Tetragonal YLuVAsO8 from first principles

This crystal was built from Y2VAsO8 (I-4m2; itself a constructed crystal) by replacing 50% of the Y by Lu in an ordered pattern.

Our DFT code relaxed the cell in r2SCAN, with our DFT code's soft PAW datasets, plane waves to 500 eV, Gaussian smearing of 0.02 eV. That geometry also served for the hybrid HSE06 (our DFT code). A copy was also relaxed with PBEsol (VASP).

Computing times, on virtual CPUs of a shared AMD EPYC server
Method | k-points | One run
r2SCAN (our DFT code) | 5×5×5 | 64 s on 1 CPU
PBEsol (VASP) | 5×5×5 | not given
mBEEF (VASP) | 5×5×5 | not given
r2SCAN+D3(BJ)-ATM (our DFT code) | 5×5×5 | 35 s on 1 CPU
HSE06 (our DFT code) | 3×3×3 | 69 s on 1 CPU
PBE0 (our DFT code) | 3×3×3 | 78 s on 1 CPU
HSE06+BSE (VASP) | 5×5×5 | not given
One run is the wall time to compute the 12-atom cell from scratch, at fixed geometry with those k-points, plus any analysis of its bands, orbitals and charges, which differs between methods. The time of a method with +BSE in its name includes its semilocal bands and screening, but not the run whose gap it borrows.

data_YLuVAsO8
_symmetry_space_group_name_H-M 'I-4m2'
_symmetry_Int_Tables_number 119
_cell_length_a 7.045
_cell_length_b 7.045
_cell_length_c 6.256
_cell_angle_alpha 90
_cell_angle_beta 90
_cell_angle_gamma 90
loop_
_atom_site_label
_atom_site_fract_x
_atom_site_fract_y
_atom_site_fract_z
O1 0.1834 0 0.3225
O2 0 0.3163 0.0765
V1 0 0 0.5
As1 0 0.5 0.25
Lu1 0 0 0
Y1 0.5 0 0.25

Y has 8 O at 2.28 to 2.42 Å; Lu has 8 O at 2.28 to 2.40 Å; V has 4 O at 1.70 Å.

Band gap (eV): r2SCAN gives 3.82, HSE06 gives 5.05, PBEsol gives 3.41
Formation energy (eV/atom): r2SCAN gives −2.936, PBEsol gives −2.767
Volume per atom (Å³): r2SCAN gives 12.94, PBEsol gives 12.91
Mean static permittivity: r2SCAN gives 10.4, PBEsol gives 10.9
Bulk modulus (GPa): PBEsol gives 141
Harmonic-mean electron mass (m_e): r2SCAN gives 2.157, PBEsol gives 2.118

In r2SCAN the gap is direct; the valence edge is mainly O p; the conduction edge is mainly V d.

At 0 K, r2SCAN finds no imaginary vibration at the zone centre. Its r2SCAN energy of mixing from Y2VAsO8 and Lu2VAsO8 in the I-4m2 structure is +7 meV/atom.